Relaxed structures: Pm-3m VIr3(110) on F-43m InSb(110)

3 cells of VIr3(110) on 2 of InSb(110), with [1-11] along [001]; the film is strained by −0.8% and −0.8% in the plane and +0.5% along its normal. The learned potential PET-MAD placed the film on the substrate, for up to three pairs of terminations. DFT then relaxed up to 6 Å on each side of the interface, with the rest of the substrate held and the rest of the film rigid, and the same atoms of each slab alone.

The interface (20 In, 45 Ir, 20 Sb and 15 V atoms), relaxed in r2SCAN+rVV10:
100
Lattice="0 6.5275 0 -9.2313 0 0 0 0 48" pbc="T T F"
Sb -4.616 5.098 6.571
Sb 0 5.098 6.571
In -6.927 3.734 7.388
In -2.311 3.734 7.388
In -9.225 6.472 9.072
In -4.609 6.472 9.072
Sb -6.917 1.583 9.166
Sb -2.302 1.583 9.166
In -6.923 3.264 11.441
In -2.308 3.264 11.441
Sb -4.616 4.896 11.441
Sb 0 4.896 11.441
In -4.616 0 13.748
In 0 0 13.748
Sb -6.923 1.632 13.748
Sb -2.308 1.632 13.748
In -6.923 3.264 16.056
In -2.308 3.264 16.056
Sb -4.616 4.896 16.056
Sb 0 4.896 16.056
In -4.616 0 18.364
In 0 0 18.364
Sb -6.923 1.632 18.364
Sb -2.308 1.632 18.364
In -6.923 3.264 20.672
In -2.308 3.264 20.672
Sb -4.616 4.896 20.672
Sb 0 4.896 20.672
In -4.616 0 22.98
In 0 0 22.98
Sb -6.923 1.632 22.98
Sb -2.308 1.632 22.98
In -6.943 3.262 25.265
In -2.332 3.286 25.265
Sb -4.642 4.916 25.274
Sb -0.008 4.925 25.294
Sb -2.529 2.044 27.919
Sb -7.112 2.129 27.909
In -4.332 5.93 27.889
In -8.915 5.999 27.867
Ir -4.909 1.875 29.448
Ir -0.274 1.852 29.438
Ir -3.383 4.006 29.531
Ir -7.969 4.062 29.528
Ir -6.542 6.222 29.47
Ir -1.905 6.271 29.46
V -5.685 4.061 30.602
V -8.841 6.239 30.744
V -2.589 1.863 30.791
Ir -1.073 4.06 30.804
Ir -4.192 6.21 30.846
Ir -7.225 1.87 30.872
Ir -4.923 1.867 32.171
Ir -0.321 1.876 32.161
Ir -8.017 4.041 32.194
Ir -3.389 4.053 32.198
Ir -6.473 6.223 32.18
Ir -1.862 6.218 32.172
V -7.233 1.872 33.438
V -1.085 4.048 33.415
V -4.177 6.221 33.431
Ir -2.622 1.87 33.511
Ir -5.703 4.043 33.525
Ir -8.786 6.223 33.513
Ir -4.934 1.869 34.842
Ir -0.319 1.87 34.841
Ir -8.011 4.045 34.842
Ir -3.396 4.046 34.841
Ir -6.473 6.222 34.841
Ir -1.857 6.221 34.842
Ir -7.244 1.869 36.192
V -2.627 1.869 36.192
V -5.704 4.044 36.192
Ir -1.09 4.045 36.192
V -8.781 6.22 36.192
Ir -4.167 6.221 36.192
Ir -4.935 1.871 37.541
Ir -0.319 1.87 37.542
Ir -8.012 4.047 37.541
Ir -3.396 4.045 37.542
Ir -6.473 6.221 37.542
Ir -1.858 6.222 37.541
V -7.24 1.867 38.883
Ir -2.629 1.869 38.893
Ir -5.706 4.045 38.893
V -1.086 4.043 38.883
Ir -8.783 6.221 38.893
V -4.163 6.218 38.883
Ir -4.932 1.874 40.309
Ir -0.322 1.866 40.304
Ir -8.009 4.05 40.309
Ir -3.399 4.042 40.304
Ir -6.476 6.218 40.304
Ir -1.855 6.226 40.309
V -2.623 1.87 41.371
V -5.7 4.046 41.371
V -8.777 6.221 41.371
Ir -7.246 1.869 41.469
Ir -1.092 4.045 41.469
Ir -4.169 6.221 41.469

The strained slab of Pm-3m VIr3(110) alone (45 Ir and 15 V atoms), relaxed in r2SCAN+rVV10:
60
Lattice="0 6.5275 0 -9.2313 0 0 0 0 25.6" pbc="T T F"
Ir -0.348 1.835 6.843
Ir -4.896 1.913 6.843
Ir -3.426 4.011 6.843
Ir -7.973 4.089 6.843
Ir -6.503 6.186 6.843
Ir -1.819 6.265 6.843
V -2.622 1.873 8.013
V -5.699 4.049 8.013
V -8.776 6.225 8.013
Ir -7.238 1.874 8.097
Ir -1.084 4.049 8.097
Ir -4.161 6.225 8.097
Ir -4.935 1.87 9.46
Ir -0.31 1.877 9.46
Ir -8.012 4.046 9.46
Ir -3.387 4.053 9.46
Ir -6.464 6.229 9.46
Ir -1.858 6.222 9.46
V -7.238 1.874 10.755
Ir -2.623 1.874 10.818
Ir -5.7 4.05 10.818
V -1.084 4.049 10.755
Ir -8.777 6.225 10.818
V -4.161 6.225 10.755
Ir -4.93 1.874 12.13
Ir -0.315 1.875 12.129
Ir -8.007 4.05 12.13
Ir -3.392 4.051 12.129
Ir -6.469 6.226 12.129
Ir -1.853 6.226 12.13
Ir -7.24 1.874 13.48
V -2.623 1.873 13.48
V -5.7 4.049 13.48
Ir -1.086 4.049 13.48
V -8.777 6.225 13.48
Ir -4.163 6.225 13.48
Ir -4.931 1.875 14.829
Ir -0.315 1.874 14.83
Ir -8.008 4.051 14.829
Ir -3.392 4.05 14.83
Ir -6.469 6.226 14.83
Ir -1.854 6.227 14.829
V -7.236 1.871 16.171
Ir -2.625 1.874 16.181
Ir -5.702 4.05 16.181
V -1.082 4.047 16.171
Ir -8.779 6.226 16.181
V -4.159 6.223 16.171
Ir -4.928 1.879 17.597
Ir -0.318 1.871 17.593
Ir -3.395 4.047 17.593
Ir -8.005 4.054 17.597
Ir -6.472 6.223 17.593
Ir -1.851 6.23 17.597
V -2.619 1.874 18.659
V -5.696 4.05 18.659
V -8.773 6.226 18.659
Ir -7.242 1.874 18.757
Ir -1.088 4.05 18.757
Ir -4.165 6.225 18.757

The interface (20 In, 45 Ir, 20 Sb and 15 V atoms), relaxed in r2SCAN+rVV10:
100
Lattice="0 6.5275 0 -9.2313 0 0 0 0 48" pbc="T T F"
Sb -4.616 5.098 6.574
Sb 0 5.098 6.574
In -6.927 3.734 7.392
In -2.311 3.734 7.392
In -9.225 6.472 9.075
In -4.609 6.472 9.075
Sb -6.917 1.583 9.17
Sb -2.302 1.583 9.17
In -6.923 3.264 11.444
In -2.308 3.264 11.444
Sb -4.616 4.896 11.444
Sb 0 4.896 11.444
In -4.616 0 13.752
In 0 0 13.752
Sb -6.923 1.632 13.752
Sb -2.308 1.632 13.752
In -6.923 3.264 16.059
In -2.308 3.264 16.059
Sb -4.616 4.896 16.059
Sb 0 4.896 16.059
In -4.616 0 18.367
In 0 0 18.367
Sb -6.923 1.632 18.367
Sb -2.308 1.632 18.367
In -6.923 3.264 20.675
In -2.308 3.264 20.675
Sb -4.616 4.896 20.675
Sb 0 4.896 20.675
In -4.616 0 22.983
In 0 0 22.983
Sb -6.923 1.632 22.983
Sb -2.308 1.632 22.983
Sb -0.027 4.891 25.25
In -6.954 3.263 25.271
In -2.352 3.267 25.264
Sb -4.653 4.924 25.334
In -8.904 5.952 27.822
Sb -2.525 1.992 27.869
Sb -7.158 2.07 27.868
In -4.152 6.095 27.853
Ir -4.92 1.856 29.333
Ir -1.838 6.245 29.401
V -0.288 1.902 29.548
Ir -7.977 4.035 29.473
V -3.325 4.002 29.627
V -6.522 6.196 29.59
Ir -5.66 4.036 30.698
Ir -1.064 4.058 30.735
Ir -4.16 6.212 30.736
Ir -2.632 1.844 30.823
Ir -7.178 1.867 30.818
Ir -8.783 6.214 30.788
V -4.911 1.857 32.134
Ir -0.296 1.87 32.128
V -7.989 4.03 32.143
Ir -3.382 4.04 32.133
Ir -6.451 6.199 32.127
V -1.839 6.22 32.14
Ir -7.216 1.863 33.476
Ir -2.603 1.856 33.479
Ir -5.684 4.03 33.467
Ir -1.064 4.045 33.466
Ir -8.768 6.21 33.469
Ir -4.147 6.219 33.467
Ir -4.915 1.86 34.832
V -0.298 1.86 34.832
Ir -7.992 4.036 34.832
V -3.375 4.036 34.832
V -6.452 6.211 34.832
Ir -1.838 6.212 34.832
Ir -7.221 1.861 36.183
Ir -2.606 1.861 36.182
Ir -5.683 4.037 36.182
Ir -1.066 4.036 36.183
Ir -8.76 6.213 36.182
Ir -4.144 6.212 36.183
Ir -0.298 1.859 37.508
Ir -3.376 4.035 37.508
Ir -6.453 6.211 37.508
V -4.913 1.857 37.562
V -7.99 4.033 37.562
V -1.836 6.209 37.562
Ir -7.219 1.861 38.855
Ir -2.607 1.857 38.854
Ir -5.685 4.033 38.854
Ir -1.065 4.037 38.855
Ir -8.762 6.209 38.854
Ir -4.142 6.213 38.855
Ir -4.912 1.86 40.191
Ir -7.99 4.036 40.191
Ir -1.835 6.212 40.191
V -0.297 1.859 40.335
V -3.374 4.035 40.335
V -6.452 6.21 40.335
Ir -7.245 1.822 41.47
Ir -2.577 1.893 41.468
Ir -1.091 3.998 41.47
Ir -5.654 4.069 41.468
Ir -8.731 6.245 41.468
Ir -4.168 6.174 41.47

The strained slab of Pm-3m VIr3(110) alone (45 Ir and 15 V atoms), relaxed in r2SCAN+rVV10:
60
Lattice="0 6.5275 0 -9.2313 0 0 0 0 25.6" pbc="T T F"
Ir -4.907 1.843 6.832
Ir -7.984 4.019 6.832
Ir -1.83 6.195 6.832
V -0.291 1.843 6.944
V -3.368 4.019 6.944
V -6.446 6.194 6.944
Ir -7.216 1.837 7.971
Ir -2.598 1.849 7.971
Ir -5.675 4.025 7.971
Ir -1.062 4.013 7.971
Ir -8.752 6.201 7.971
Ir -4.139 6.188 7.971
V -4.906 1.843 9.442
Ir -0.291 1.843 9.399
V -7.983 4.019 9.442
Ir -3.368 4.019 9.399
Ir -6.446 6.195 9.399
V -1.829 6.194 9.442
Ir -7.213 1.845 10.761
Ir -2.6 1.842 10.762
Ir -5.678 4.018 10.762
Ir -1.059 4.02 10.761
Ir -8.755 6.194 10.762
Ir -4.136 6.196 10.761
Ir -4.907 1.843 12.12
V -0.29 1.843 12.12
Ir -7.985 4.019 12.12
V -3.367 4.019 12.12
V -6.445 6.194 12.12
Ir -1.83 6.195 12.12
Ir -7.213 1.843 13.472
Ir -2.598 1.844 13.47
Ir -5.675 4.02 13.47
Ir -1.059 4.019 13.472
Ir -8.752 6.196 13.47
Ir -4.136 6.195 13.472
Ir -0.291 1.842 14.796
Ir -3.368 4.018 14.796
Ir -6.445 6.194 14.796
V -4.905 1.84 14.85
V -7.983 4.016 14.85
V -1.828 6.192 14.85
Ir -7.212 1.844 16.144
Ir -2.6 1.84 16.143
Ir -5.677 4.016 16.143
Ir -1.057 4.02 16.144
Ir -8.754 6.192 16.143
Ir -4.134 6.196 16.144
Ir -4.905 1.843 17.48
Ir -7.982 4.019 17.48
Ir -1.828 6.194 17.48
V -0.29 1.841 17.624
V -3.367 4.017 17.624
V -6.444 6.193 17.624
Ir -7.238 1.805 18.759
Ir -2.57 1.876 18.756
Ir -1.083 3.981 18.759
Ir -5.647 4.052 18.756
Ir -8.724 6.228 18.756
Ir -4.16 6.157 18.759
